Relaxed structures from a DFT study of the etch step (*N)SiF3 + HF(g) + NH3(g) → *NH + NH3(g) + SiF4(g) (HF breaking the last Si-N back bond, with NH3 as the proton's relay; once the site has reacted with 2 HF) on amorphous Si3N4 with 4.3 F and 4.3 NH per nm²

They can include metastable forms, forms that only their symmetry keeps from distorting, and reference structures, such as a clean host or a free molecule. Many lattices were held, and may come from another functional. Learned potentials proposed many of the starting structures, and made any amorphous part.

A slab (8 F, 24 H, 42 N and 31 Si atoms), relaxed in r2SCAN+rVV10 with the first 39 atoms held:
105
Lattice="10.7284 0 0 0.5929 10.8538 0 0 0 25" pbc="T T F"
H 2.188 4.547 6
H 5.754 2.33 6.18
H 10.494 4.261 6.169
H 3.997 7.335 6.398
H 6.981 8.052 6.418
H 3.483 2.948 6.589
H 6.258 10.457 6.727
H 5.228 4.859 6.786
Si 1.007 4.577 6.898
H 1.956 8.568 7.009
H 10.335 1.802 7.179
N 3.734 6.919 7.282
Si 5.192 1.868 7.478
N 3.711 2.662 7.536
N 8.811 6.255 7.483
H 2.967 10.382 7.474
N 5.474 0.144 7.553
H 8.732 0.884 7.606
H 11.187 8.916 7.608
N 0.959 6.191 7.706
Si 7.428 7.49 7.714
N 8.138 0.096 7.828
Si 4.791 5.75 7.882
Si 2.231 7.385 7.867
N 10.335 8.554 8.019
N 1.193 3.546 8.275
Si 10.277 6.88 8.401
N 3.258 10.443 8.433
Si 10.619 2.415 8.501
N 6.178 6.616 8.522
Si 6.697 0.455 8.707
N 6.376 2.136 8.839
Si 2.889 3.427 8.774
Si 9.291 9.658 8.783
Si 8.696 4.95 8.914
N 7.897 8.588 8.904
N 9.094 3.269 8.985
N 3.942 4.813 9.137
N 2.371 7.853 9.543
N 0.532 1.151 9.604
Si 3.488 9.261 9.642
Si 2.251 0.79 9.65
Si 7.465 3.05 9.803
N 9.793 5.972 9.786
N 7.271 4.747 9.862
N 3.066 2.268 10.01
N 4.993 8.633 10.01
Si 6.659 8.912 10.049
Si 6.443 6.2 10.203
N 9.682 10.424 10.324
N 7.124 10.533 10.349
Si 3.943 5.082 10.824
Si 10.512 0.277 10.94
N 3.414 10.553 10.857
N 7.124 7.553 11.042
Si 1.966 7.075 11.1
N 5.039 6.273 11.248
N 2.308 5.345 11.285
N 7.685 2.532 11.424
Si 10.024 5.804 11.448
Si 8.448 10.327 11.532
Si 3.671 2.444 11.623
N 4.709 3.767 11.563
Si 4.697 7.921 11.606
N 11.104 7.113 11.72
N 10.476 4.147 11.793
N 0.998 9.797 11.815
N 3.048 7.973 12.127
N 4.749 1.249 12.223
N 10.17 1.41 12.184
Si 9.306 2.865 12.196
Si 4.477 10.625 12.239
Si 1.402 4.244 12.313
N 8.965 8.877 12.449
Si 6.444 1.761 12.484
H 5.08 4.04 12.467
N 8.729 6.038 12.545
Si 7.928 7.52 12.515
Si 10.666 8.599 12.512
N 5.434 9.2 12.523
N 2.285 2.808 12.571
N 7.375 0.411 12.887
Si 2.207 9.291 12.976
H 10.287 1.008 13.107
H 8.743 5.464 13.379
H 2.225 2.44 13.515
H 5.491 9.038 13.528
N 3.283 10.517 13.533
F 6.261 2.776 13.711
F 8.924 3.173 13.72
F 1.345 4.928 13.779
F 7.018 7.49 13.837
H 7.901 10.751 13.755
H 4.999 5.705 14.032
N 0.91 8.704 13.955
H 3.415 5.334 14.342
N 4.249 5.785 14.712
H 1.027 7.981 14.652
H 3.977 7.16 14.934
F 3.77 8.176 15.044
Si 3.023 0.082 15.122
F 2.91 1.667 15.264
H 4.535 5.28 15.545
F 5.115 10.638 15.517
F 2.625 10.373 16.194

A slab (8 F, 24 H, 42 N and 31 Si atoms), relaxed in r2SCAN+rVV10 with the first 39 atoms held:
105
Lattice="10.7284 0 0 0.5929 10.8538 0 0 0 25" pbc="T T F"
H 2.188 4.547 6
H 5.754 2.33 6.18
H 10.494 4.261 6.169
H 3.997 7.335 6.398
H 6.981 8.052 6.418
H 3.483 2.948 6.589
H 6.258 10.457 6.727
H 5.228 4.859 6.786
Si 1.007 4.577 6.898
H 1.956 8.568 7.009
H 10.335 1.802 7.179
N 3.734 6.919 7.282
Si 5.192 1.868 7.478
N 3.711 2.662 7.536
N 8.811 6.255 7.483
H 2.967 10.382 7.474
N 5.474 0.144 7.553
H 8.732 0.884 7.606
H 11.187 8.916 7.608
N 0.959 6.191 7.706
Si 7.428 7.49 7.714
N 8.138 0.096 7.828
Si 4.791 5.75 7.882
Si 2.231 7.385 7.867
N 10.335 8.554 8.019
N 1.193 3.546 8.275
Si 10.277 6.88 8.401
N 3.258 10.443 8.433
Si 10.619 2.415 8.501
N 6.178 6.616 8.522
Si 6.697 0.455 8.707
N 6.376 2.136 8.839
Si 2.889 3.427 8.774
Si 9.291 9.658 8.783
Si 8.696 4.95 8.914
N 7.897 8.588 8.904
N 9.094 3.269 8.985
N 3.942 4.813 9.137
N 2.371 7.853 9.543
N 0.532 1.149 9.595
Si 3.489 9.264 9.637
Si 2.252 0.791 9.653
Si 7.467 3.046 9.806
N 9.798 5.965 9.789
N 7.271 4.745 9.863
N 3.058 2.275 10.018
N 4.991 8.625 9.991
Si 6.658 8.915 10.049
Si 6.445 6.198 10.201
N 9.675 10.43 10.32
N 7.124 10.534 10.344
Si 3.947 5.082 10.822
Si 10.51 0.273 10.927
N 3.419 10.55 10.853
N 7.124 7.55 11.035
Si 1.97 7.073 11.102
N 2.316 5.34 11.296
N 5.04 6.276 11.259
N 7.696 2.525 11.424
Si 10.033 5.796 11.452
Si 8.444 10.329 11.531
Si 3.682 2.444 11.628
N 4.716 3.772 11.558
Si 4.7 7.935 11.588
N 11.111 7.105 11.729
N 10.491 4.143 11.818
N 1.003 9.778 11.766
N 3.054 7.957 12.145
N 4.765 1.249 12.197
N 10.177 1.397 12.182
Si 9.312 2.85 12.204
Si 1.419 4.233 12.327
Si 4.466 10.64 12.256
H 5.121 4.035 12.449
N 8.964 8.87 12.437
Si 6.445 1.755 12.486
N 8.732 6.033 12.542
Si 7.931 7.513 12.504
Si 10.665 8.603 12.497
N 5.453 9.213 12.486
N 2.312 2.812 12.605
N 7.374 0.404 12.888
Si 2.209 9.329 12.947
H 10.38 1.026 13.104
H 8.715 5.442 13.363
H 2.263 2.382 13.528
H 5.622 9.089 13.482
N 3.284 10.519 13.519
F 6.27 2.788 13.697
F 8.93 3.164 13.726
F 1.387 4.97 13.788
H 4.54 6.129 13.848
F 7.002 7.477 13.82
H 7.909 10.758 13.765
N 0.904 8.748 13.931
H 2.962 5.876 14.31
N 3.878 6.228 14.62
H 0.97 8.118 14.716
H 3.804 7.26 14.879
F 3.371 1.346 15.213
F 3.618 8.729 15.218
Si 3.789 10.556 15.185
H 4.203 5.679 15.414
F 5.369 10.298 15.404
F 2.754 10.55 16.396

A slab (8 F, 24 H, 42 N and 31 Si atoms), relaxed in r2SCAN+rVV10 with the first 39 atoms held:
105
Lattice="10.7284 0 0 0.5929 10.8538 0 0 0 25" pbc="T T F"
H 2.188 4.547 6
H 5.754 2.33 6.18
H 10.494 4.261 6.169
H 3.997 7.335 6.398
H 6.981 8.052 6.418
H 3.483 2.948 6.589
H 6.258 10.457 6.727
H 5.228 4.859 6.786
Si 1.007 4.577 6.898
H 1.956 8.568 7.009
H 10.335 1.802 7.179
N 3.734 6.919 7.282
Si 5.192 1.868 7.478
N 3.711 2.662 7.536
N 8.811 6.255 7.483
H 2.967 10.382 7.474
N 5.474 0.144 7.553
H 8.732 0.884 7.606
H 11.187 8.916 7.608
N 0.959 6.191 7.706
Si 7.428 7.49 7.714
N 8.138 0.096 7.828
Si 4.791 5.75 7.882
Si 2.231 7.385 7.867
N 10.335 8.554 8.019
N 1.193 3.546 8.275
Si 10.277 6.88 8.401
N 3.258 10.443 8.433
Si 10.619 2.415 8.501
N 6.178 6.616 8.522
Si 6.697 0.455 8.707
N 6.376 2.136 8.839
Si 2.889 3.427 8.774
Si 9.291 9.658 8.783
Si 8.696 4.95 8.914
N 7.897 8.588 8.904
N 9.094 3.269 8.985
N 3.942 4.813 9.137
N 2.371 7.853 9.543
N 0.53 1.152 9.602
Si 3.479 9.265 9.648
Si 2.25 0.788 9.656
Si 7.465 3.049 9.812
N 9.788 5.974 9.783
N 7.273 4.752 9.87
N 3.053 2.274 10.015
N 4.988 8.631 9.987
Si 6.641 8.924 10.015
Si 6.427 6.2 10.204
N 9.667 10.451 10.3
N 7.114 10.531 10.353
Si 3.945 5.067 10.829
Si 10.493 0.283 10.927
N 3.408 10.551 10.862
Si 2.002 7.071 11.108
N 7.043 7.596 11.086
N 5.028 6.269 11.236
N 2.319 5.342 11.289
N 7.687 2.515 11.428
Si 10.056 5.774 11.434
Si 8.456 10.313 11.51
Si 3.662 2.444 11.625
N 4.718 3.759 11.578
Si 4.746 7.927 11.601
N 0.402 7.084 11.708
N 0.977 9.774 11.746
N 10.494 4.122 11.784
N 3.081 8.001 12.135
N 4.731 1.237 12.203
N 10.095 1.358 12.214
Si 9.302 2.853 12.202
Si 1.417 4.244 12.331
Si 4.407 10.646 12.315
N 8.991 8.85 12.385
Si 6.413 1.73 12.474
H 5.05 4.05 12.494
N 8.742 6.015 12.51
Si 7.969 7.498 12.49
Si 10.679 8.573 12.465
N 2.278 2.793 12.585
N 5.338 9.199 12.651
H 6.313 9.454 12.776
N 7.236 0.287 12.864
Si 2.168 9.342 12.927
H 10.656 1.183 13.048
H 8.697 5.408 13.319
N 3.189 10.545 13.525
H 2.373 2.604 13.586
F 6.302 2.709 13.726
F 8.916 3.213 13.712
H 7.706 0.175 13.753
F 1.338 4.937 13.779
F 7.105 7.523 13.85
N 0.906 8.676 13.909
H 5.002 8.692 14.311
H 1.016 7.903 14.552
Si 2.645 0.388 15.123
F 4.326 0.153 15.216
F 1.018 0.675 15.184
F 2.925 1.986 15.27
H 4.499 7.363 15.265
N 4.878 8.306 15.303
H 5.799 8.282 15.735
H 4.258 8.941 15.836
F 3.096 10.137 16.341

A slab (8 F, 24 H, 42 N and 31 Si atoms), relaxed in r2SCAN+rVV10 with the first 39 atoms held:
105
Lattice="10.7284 0 0 0.5929 10.8538 0 0 0 25" pbc="T T F"
H 2.188 4.547 6
H 5.754 2.33 6.18
H 10.494 4.261 6.169
H 3.997 7.335 6.398
H 6.981 8.052 6.418
H 3.483 2.948 6.589
H 6.258 10.457 6.727
H 5.228 4.859 6.786
Si 1.007 4.577 6.898
H 1.956 8.568 7.009
H 10.335 1.802 7.179
N 3.734 6.919 7.282
Si 5.192 1.868 7.478
N 3.711 2.662 7.536
N 8.811 6.255 7.483
H 2.967 10.382 7.474
N 5.474 0.144 7.553
H 8.732 0.884 7.606
H 11.187 8.916 7.608
N 0.959 6.191 7.706
Si 7.428 7.49 7.714
N 8.138 0.096 7.828
Si 4.791 5.75 7.882
Si 2.231 7.385 7.867
N 10.335 8.554 8.019
N 1.193 3.546 8.275
Si 10.277 6.88 8.401
N 3.258 10.443 8.433
Si 10.619 2.415 8.501
N 6.178 6.616 8.522
Si 6.697 0.455 8.707
N 6.376 2.136 8.839
Si 2.889 3.427 8.774
Si 9.291 9.658 8.783
Si 8.696 4.95 8.914
N 7.897 8.588 8.904
N 9.094 3.269 8.985
N 3.942 4.813 9.137
N 2.371 7.853 9.543
N 0.53 1.143 9.601
Si 3.487 9.258 9.64
Si 2.246 0.789 9.655
Si 7.464 3.049 9.804
N 9.79 5.971 9.783
N 7.271 4.745 9.857
N 3.056 2.269 10.013
N 4.991 8.631 9.99
Si 6.659 8.913 10.052
Si 6.447 6.195 10.197
N 9.675 10.417 10.325
N 7.12 10.537 10.351
Si 3.942 5.076 10.825
Si 10.483 0.295 10.942
N 3.409 10.553 10.881
N 7.127 7.547 11.039
Si 1.971 7.057 11.088
N 5.041 6.267 11.227
N 2.302 5.338 11.264
N 7.672 2.542 11.425
Si 10.029 5.801 11.442
Si 8.44 10.322 11.541
Si 3.657 2.453 11.623
N 4.702 3.771 11.586
Si 4.708 7.903 11.581
N 11.106 7.12 11.689
N 10.474 4.146 11.782
N 0.994 9.825 11.831
N 3.06 7.958 12.121
N 4.736 1.257 12.213
N 10.094 1.399 12.186
Si 9.286 2.875 12.196
Si 4.526 10.615 12.222
Si 1.396 4.243 12.305
N 8.974 8.873 12.442
Si 6.431 1.766 12.489
H 5.043 4.065 12.498
N 8.744 6.042 12.549
Si 7.939 7.516 12.51
Si 10.662 8.592 12.497
N 5.476 9.193 12.453
N 2.259 2.785 12.565
N 7.284 0.36 12.876
Si 2.183 9.257 12.936
H 10.639 1.22 13.032
H 8.728 5.446 13.367
H 5.714 9.059 13.431
H 2.369 2.686 13.577
F 6.272 2.754 13.728
F 8.902 3.224 13.708
N 3.41 10.308 13.66
H 7.612 0.121 13.8
F 1.347 4.934 13.755
F 7.036 7.523 13.839
N 0.928 8.616 13.931
H 3.965 9.589 14.231
F 0.947 0.813 14.526
H 1.04 7.798 14.516
Si 2.483 0.594 15.119
F 2.628 2.198 15.301
H 4.297 7.367 15.303
F 4.101 0.421 15.423
N 4.501 8.353 15.432
H 5.476 8.416 15.711
H 3.955 8.681 16.225
F 2.607 10.597 16.385

A slab (8 F, 24 H, 42 N and 31 Si atoms), relaxed in r2SCAN+rVV10 with the first 39 atoms held:
105
Lattice="10.7284 0 0 0.5929 10.8538 0 0 0 25" pbc="T T F"
H 2.188 4.547 6
H 5.754 2.33 6.18
H 10.494 4.261 6.169
H 3.997 7.335 6.398
H 6.981 8.052 6.418
H 3.483 2.948 6.589
H 6.258 10.457 6.727
H 5.228 4.859 6.786
Si 1.007 4.577 6.898
H 1.956 8.568 7.009
H 10.335 1.802 7.179
N 3.734 6.919 7.282
Si 5.192 1.868 7.478
N 3.711 2.662 7.536
N 8.811 6.255 7.483
H 2.967 10.382 7.474
N 5.474 0.144 7.553
H 8.732 0.884 7.606
H 11.187 8.916 7.608
N 0.959 6.191 7.706
Si 7.428 7.49 7.714
N 8.138 0.096 7.828
Si 4.791 5.75 7.882
Si 2.231 7.385 7.867
N 10.335 8.554 8.019
N 1.193 3.546 8.275
Si 10.277 6.88 8.401
N 3.258 10.443 8.433
Si 10.619 2.415 8.501
N 6.178 6.616 8.522
Si 6.697 0.455 8.707
N 6.376 2.136 8.839
Si 2.889 3.427 8.774
Si 9.291 9.658 8.783
Si 8.696 4.95 8.914
N 7.897 8.588 8.904
N 9.094 3.269 8.985
N 3.942 4.813 9.137
N 2.371 7.853 9.543
N 0.53 1.143 9.6
Si 3.486 9.259 9.639
Si 2.245 0.789 9.655
Si 7.464 3.049 9.803
N 9.79 5.97 9.783
N 7.271 4.745 9.857
N 3.054 2.27 10.014
N 4.991 8.632 9.989
Si 6.66 8.914 10.052
Si 6.448 6.195 10.197
N 9.678 10.414 10.325
N 7.122 10.537 10.351
Si 3.943 5.076 10.825
Si 10.485 0.294 10.942
N 3.408 10.553 10.881
N 7.127 7.547 11.04
Si 1.971 7.057 11.088
N 5.042 6.267 11.227
N 2.302 5.338 11.262
N 7.673 2.541 11.424
Si 10.029 5.801 11.442
Si 8.442 10.321 11.541
Si 3.659 2.454 11.622
N 4.704 3.772 11.585
Si 4.709 7.904 11.579
N 11.106 7.12 11.688
N 10.476 4.146 11.782
N 0.995 9.826 11.837
N 3.061 7.958 12.121
N 4.738 1.255 12.206
N 10.096 1.399 12.184
Si 9.287 2.875 12.196
Si 4.525 10.615 12.219
Si 1.398 4.244 12.306
N 8.976 8.872 12.444
Si 6.432 1.765 12.486
H 5.044 4.065 12.498
N 8.744 6.041 12.548
Si 7.94 7.516 12.51
Si 10.665 8.59 12.499
N 5.474 9.193 12.453
N 2.263 2.787 12.57
N 7.286 0.359 12.877
Si 2.185 9.253 12.939
H 10.628 1.213 13.036
H 8.726 5.444 13.366
H 5.704 9.056 13.433
H 2.38 2.703 13.582
F 6.271 2.752 13.726
F 8.901 3.222 13.708
N 3.409 10.312 13.659
H 7.624 0.128 13.799
F 1.351 4.94 13.753
F 7.035 7.521 13.838
N 0.931 8.61 13.933
H 3.979 9.613 14.239
F 0.916 0.768 14.523
H 1.048 7.784 14.507
Si 2.46 0.609 15.105
F 2.53 2.215 15.318
F 4.089 0.514 15.372
H 4.626 7.459 15.401
N 4.641 8.471 15.475
H 5.578 8.731 15.77
H 4.025 8.737 16.239
F 2.64 10.587 16.375

A slab (8 F, 24 H, 42 N and 31 Si atoms), relaxed in r2SCAN+rVV10 with the first 39 atoms held:
105
Lattice="10.7284 0 0 0.5929 10.8538 0 0 0 25" pbc="T T F"
H 2.188 4.547 6
H 5.754 2.33 6.18
H 10.494 4.261 6.169
H 3.997 7.335 6.398
H 6.981 8.052 6.418
H 3.483 2.948 6.589
H 6.258 10.457 6.727
H 5.228 4.859 6.786
Si 1.007 4.577 6.898
H 1.956 8.568 7.009
H 10.335 1.802 7.179
N 3.734 6.919 7.282
Si 5.192 1.868 7.478
N 3.711 2.662 7.536
N 8.811 6.255 7.483
H 2.967 10.382 7.474
N 5.474 0.144 7.553
H 8.732 0.884 7.606
H 11.187 8.916 7.608
N 0.959 6.191 7.706
Si 7.428 7.49 7.714
N 8.138 0.096 7.828
Si 4.791 5.75 7.882
Si 2.231 7.385 7.867
N 10.335 8.554 8.019
N 1.193 3.546 8.275
Si 10.277 6.88 8.401
N 3.258 10.443 8.433
Si 10.619 2.415 8.501
N 6.178 6.616 8.522
Si 6.697 0.455 8.707
N 6.376 2.136 8.839
Si 2.889 3.427 8.774
Si 9.291 9.658 8.783
Si 8.696 4.95 8.914
N 7.897 8.588 8.904
N 9.094 3.269 8.985
N 3.942 4.813 9.137
N 2.371 7.853 9.543
N 0.532 1.145 9.595
Si 3.49 9.26 9.642
Si 2.25 0.787 9.651
Si 7.465 3.054 9.799
N 9.794 5.969 9.787
N 7.27 4.748 9.855
N 3.059 2.27 10.011
N 4.993 8.628 10.002
Si 6.657 8.911 10.055
Si 6.445 6.201 10.201
N 9.671 10.421 10.318
N 7.121 10.534 10.357
Si 3.948 5.077 10.827
Si 10.489 0.282 10.922
N 3.411 10.553 10.862
N 7.134 7.55 11.044
Si 1.976 7.059 11.096
N 5.042 6.271 11.234
N 2.309 5.331 11.283
N 7.683 2.558 11.426
Si 10.033 5.802 11.447
Si 8.441 10.307 11.536
Si 3.67 2.439 11.618
N 4.702 3.769 11.591
Si 4.7 7.912 11.601
N 11.115 7.11 11.713
N 10.484 4.147 11.8
N 0.998 9.818 11.807
N 3.051 7.96 12.126
N 4.757 1.246 12.191
N 10.089 1.39 12.176
Si 9.293 2.88 12.188
Si 4.483 10.62 12.247
Si 1.411 4.24 12.326
N 8.992 8.87 12.439
Si 6.436 1.755 12.458
H 5.035 4.066 12.504
N 8.739 6.038 12.547
Si 7.944 7.522 12.516
Si 10.684 8.598 12.496
N 5.451 9.194 12.49
N 2.266 2.77 12.569
N 7.287 0.348 12.881
Si 2.215 9.309 12.934
H 10.686 1.235 12.982
H 8.736 5.456 13.375
H 2.302 2.477 13.54
H 5.601 9.09 13.492
N 3.3 10.493 13.537
H 7.87 0.318 13.707
F 6.291 2.709 13.738
F 8.925 3.187 13.721
F 1.344 4.898 13.794
F 7.068 7.535 13.863
N 0.94 8.673 13.939
H 3.765 10.248 14.415
H 1.077 7.853 14.519
F 0.121 0.965 15.121
H 6.405 10.78 15.153
N 5.814 10.031 15.504
H 6.418 9.221 15.612
F 2.413 1.948 15.696
Si 1.27 0.993 16.178
H 5.518 10.302 16.436
F 2.443 10.425 16.458
F 0.692 1.553 17.518

A slab (8 F, 24 H, 42 N and 31 Si atoms), relaxed in r2SCAN+rVV10 with the first 39 atoms held:
105
Lattice="10.7284 0 0 0.5929 10.8538 0 0 0 25" pbc="T T F"
H 2.188 4.547 6
H 5.754 2.33 6.18
H 10.494 4.261 6.169
H 3.997 7.335 6.398
H 6.981 8.052 6.418
H 3.483 2.948 6.589
H 6.258 10.457 6.727
H 5.228 4.859 6.786
Si 1.007 4.577 6.898
H 1.956 8.568 7.009
H 10.335 1.802 7.179
N 3.734 6.919 7.282
Si 5.192 1.868 7.478
N 3.711 2.662 7.536
N 8.811 6.255 7.483
H 2.967 10.382 7.474
N 5.474 0.144 7.553
H 8.732 0.884 7.606
H 11.187 8.916 7.608
N 0.959 6.191 7.706
Si 7.428 7.49 7.714
N 8.138 0.096 7.828
Si 4.791 5.75 7.882
Si 2.231 7.385 7.867
N 10.335 8.554 8.019
N 1.193 3.546 8.275
Si 10.277 6.88 8.401
N 3.258 10.443 8.433
Si 10.619 2.415 8.501
N 6.178 6.616 8.522
Si 6.697 0.455 8.707
N 6.376 2.136 8.839
Si 2.889 3.427 8.774
Si 9.291 9.658 8.783
Si 8.696 4.95 8.914
N 7.897 8.588 8.904
N 9.094 3.269 8.985
N 3.942 4.813 9.137
N 2.371 7.853 9.543
N 0.532 1.146 9.594
Si 3.488 9.262 9.643
Si 2.25 0.789 9.651
Si 7.463 3.054 9.801
N 9.794 5.97 9.786
N 7.27 4.749 9.857
N 3.065 2.268 10.009
N 4.993 8.635 10.007
Si 6.659 8.915 10.054
Si 6.444 6.202 10.202
N 9.679 10.414 10.319
N 7.128 10.537 10.353
Si 3.945 5.078 10.828
Si 10.497 0.282 10.925
N 3.404 10.553 10.866
N 7.129 7.553 11.046
Si 1.975 7.057 11.097
N 5.039 6.274 11.232
N 2.306 5.33 11.282
N 7.677 2.553 11.427
Si 10.03 5.8 11.446
Si 8.449 10.311 11.535
Si 3.669 2.441 11.62
N 4.701 3.771 11.589
Si 4.702 7.916 11.603
N 11.112 7.11 11.712
N 10.477 4.146 11.796
N 0.991 9.816 11.819
N 3.051 7.957 12.129
N 4.753 1.247 12.199
N 10.115 1.399 12.166
Si 9.294 2.873 12.19
Si 1.405 4.238 12.326
Si 4.477 10.623 12.251
N 8.986 8.87 12.449
Si 6.436 1.755 12.472
H 5.033 4.065 12.504
N 8.735 6.037 12.545
Si 7.939 7.521 12.516
Si 10.68 8.593 12.501
N 5.448 9.197 12.504
N 2.269 2.78 12.566
N 7.316 0.367 12.868
Si 2.212 9.305 12.936
H 10.524 1.131 13.052
H 8.732 5.453 13.371
H 2.234 2.409 13.508
H 5.557 9.076 13.511
N 3.294 10.492 13.545
F 6.284 2.722 13.74
F 8.932 3.172 13.725
H 7.633 0.11 13.79
F 1.327 4.91 13.788
F 7.058 7.519 13.862
N 0.943 8.659 13.945
H 3.75 10.205 14.416
H 1.083 7.825 14.504
F 10.696 0.839 15.128
H 5.403 8.091 15.629
F 2.208 1.961 15.658
N 5.254 9.09 15.737
H 6.155 9.475 16.001
Si 1.125 0.954 16.168
H 4.639 9.21 16.536
F 2.377 10.423 16.468
F 0.529 1.5 17.506

A slab (8 F, 24 H, 42 N and 31 Si atoms), relaxed in r2SCAN+rVV10 with the first 39 atoms held:
105
Lattice="10.7284 0 0 0.5929 10.8538 0 0 0 25" pbc="T T F"
H 2.188 4.547 6
H 5.754 2.33 6.18
H 10.494 4.261 6.169
H 3.997 7.335 6.398
H 6.981 8.052 6.418
H 3.483 2.948 6.589
H 6.258 10.457 6.727
H 5.228 4.859 6.786
Si 1.007 4.577 6.898
H 1.956 8.568 7.009
H 10.335 1.802 7.179
N 3.734 6.919 7.282
Si 5.192 1.868 7.478
N 3.711 2.662 7.536
N 8.811 6.255 7.483
H 2.967 10.382 7.474
N 5.474 0.144 7.553
H 8.732 0.884 7.606
H 11.187 8.916 7.608
N 0.959 6.191 7.706
Si 7.428 7.49 7.714
N 8.138 0.096 7.828
Si 4.791 5.75 7.882
Si 2.231 7.385 7.867
N 10.335 8.554 8.019
N 1.193 3.546 8.275
Si 10.277 6.88 8.401
N 3.258 10.443 8.433
Si 10.619 2.415 8.501
N 6.178 6.616 8.522
Si 6.697 0.455 8.707
N 6.376 2.136 8.839
Si 2.889 3.427 8.774
Si 9.291 9.658 8.783
Si 8.696 4.95 8.914
N 7.897 8.588 8.904
N 9.094 3.269 8.985
N 3.942 4.813 9.137
N 2.371 7.853 9.543
Si 2.259 0.791 9.644
N 0.537 1.161 9.613
Si 3.484 9.262 9.644
Si 7.465 3.049 9.802
N 9.792 5.972 9.787
N 7.269 4.747 9.861
N 3.094 2.253 9.991
N 4.99 8.636 10.012
Si 6.656 8.909 10.047
Si 6.44 6.201 10.204
N 9.679 10.434 10.325
N 7.12 10.531 10.346
Si 3.929 5.093 10.824
Si 10.512 0.285 10.941
N 3.41 10.556 10.857
N 7.122 7.554 11.041
Si 1.959 7.086 11.103
N 5.034 6.277 11.245
N 2.298 5.358 11.28
N 7.682 2.538 11.425
Si 10.017 5.812 11.45
Si 8.44 10.327 11.527
Si 3.653 2.441 11.622
N 4.657 3.783 11.601
Si 4.691 7.925 11.609
N 11.095 7.123 11.72
N 10.468 4.155 11.802
N 0.991 9.803 11.814
N 3.041 7.985 12.126
N 4.75 1.25 12.205
N 10.197 1.427 12.199
Si 9.303 2.877 12.198
Si 4.48 10.627 12.236
Si 1.399 4.265 12.319
N 8.959 8.881 12.448
Si 6.439 1.768 12.482
H 5.022 4.045 12.51
N 8.721 6.043 12.546
Si 7.92 7.524 12.519
Si 10.66 8.606 12.515
N 5.43 9.2 12.53
N 2.261 2.817 12.56
N 7.385 0.422 12.883
H 1.722 2.068 12.983
Si 2.204 9.307 12.978
H 10.078 0.944 13.086
H 8.733 5.47 13.381
H 5.458 9.033 13.537
N 3.274 10.547 13.523
F 6.252 2.779 13.709
F 8.908 3.169 13.72
H 7.882 10.75 13.741
F 1.339 4.995 13.761
F 7.012 7.494 13.841
N 0.907 8.716 13.956
H 4.958 5.625 14.06
H 3.366 5.308 14.389
N 4.212 5.755 14.737
H 1.018 8.003 14.663
H 3.999 7.143 14.901
F 3.854 8.176 14.966
Si 3.045 0.107 15.117
F 2.913 1.671 15.312
F 5.155 10.655 15.443
H 4.488 5.279 15.59
F 2.691 10.326 16.19

A slab (8 F, 24 H, 42 N and 31 Si atoms), relaxed in r2SCAN+rVV10 with the first 39 atoms held:
105
Lattice="10.7284 0 0 0.5929 10.8538 0 0 0 25" pbc="T T F"
H 2.188 4.547 6
H 5.754 2.33 6.18
H 10.494 4.261 6.169
H 3.997 7.335 6.398
H 6.981 8.052 6.418
H 3.483 2.948 6.589
H 6.258 10.457 6.727
H 5.228 4.859 6.786
Si 1.007 4.577 6.898
H 1.956 8.568 7.009
H 10.335 1.802 7.179
N 3.734 6.919 7.282
Si 5.192 1.868 7.478
N 3.711 2.662 7.536
N 8.811 6.255 7.483
H 2.967 10.382 7.474
N 5.474 0.144 7.553
H 8.732 0.884 7.606
H 11.187 8.916 7.608
N 0.959 6.191 7.706
Si 7.428 7.49 7.714
N 8.138 0.096 7.828
Si 4.791 5.75 7.882
Si 2.231 7.385 7.867
N 10.335 8.554 8.019
N 1.193 3.546 8.275
Si 10.277 6.88 8.401
N 3.258 10.443 8.433
Si 10.619 2.415 8.501
N 6.178 6.616 8.522
Si 6.697 0.455 8.707
N 6.376 2.136 8.839
Si 2.889 3.427 8.774
Si 9.291 9.658 8.783
Si 8.696 4.95 8.914
N 7.897 8.588 8.904
N 9.094 3.269 8.985
N 3.942 4.813 9.137
N 2.371 7.853 9.543
N 0.532 1.151 9.602
Si 3.488 9.261 9.642
Si 2.251 0.79 9.651
Si 7.464 3.049 9.804
N 9.793 5.972 9.786
N 7.271 4.747 9.862
N 3.067 2.267 10.009
N 4.993 8.631 10.009
Si 6.659 8.911 10.049
Si 6.443 6.2 10.204
N 9.679 10.427 10.322
N 7.121 10.533 10.349
Si 3.943 5.081 10.824
Si 10.509 0.279 10.937
N 3.416 10.552 10.857
N 7.123 7.553 11.042
Si 1.968 7.074 11.102
N 2.309 5.344 11.286
N 5.039 6.273 11.25
N 7.685 2.532 11.425
Si 10.025 5.803 11.448
Si 8.446 10.327 11.531
Si 3.671 2.443 11.621
N 4.71 3.766 11.559
Si 4.699 7.923 11.606
N 11.106 7.111 11.723
N 10.477 4.147 11.792
N 0.996 9.795 11.803
N 3.049 7.972 12.13
N 4.75 1.25 12.222
N 10.172 1.41 12.183
Si 9.307 2.864 12.197
Si 4.482 10.624 12.24
Si 1.402 4.243 12.314
N 8.966 8.876 12.445
Si 6.445 1.761 12.486
H 5.081 4.032 12.465
N 8.728 6.037 12.543
Si 7.927 7.52 12.517
Si 10.665 8.599 12.509
N 5.437 9.199 12.525
N 2.285 2.807 12.569
N 7.377 0.412 12.887
Si 2.206 9.301 12.961
H 10.267 0.999 13.106
H 8.741 5.464 13.377
H 2.211 2.43 13.508
H 5.463 9.026 13.533
N 3.284 10.515 13.53
F 6.261 2.776 13.712
F 8.926 3.171 13.72
F 1.342 4.93 13.779
F 7.022 7.491 13.839
H 7.894 10.748 13.752
H 4.886 5.705 13.851
N 0.915 8.712 13.95
H 3.344 5.415 14.367
N 4.248 5.797 14.637
H 1.022 7.995 14.654
H 4.134 7.188 14.919
F 4.06 8.218 15.044
Si 3.003 0.094 15.121
F 2.756 1.661 15.282
H 4.616 5.241 15.401
F 5.122 10.776 15.484
F 2.669 10.289 16.195
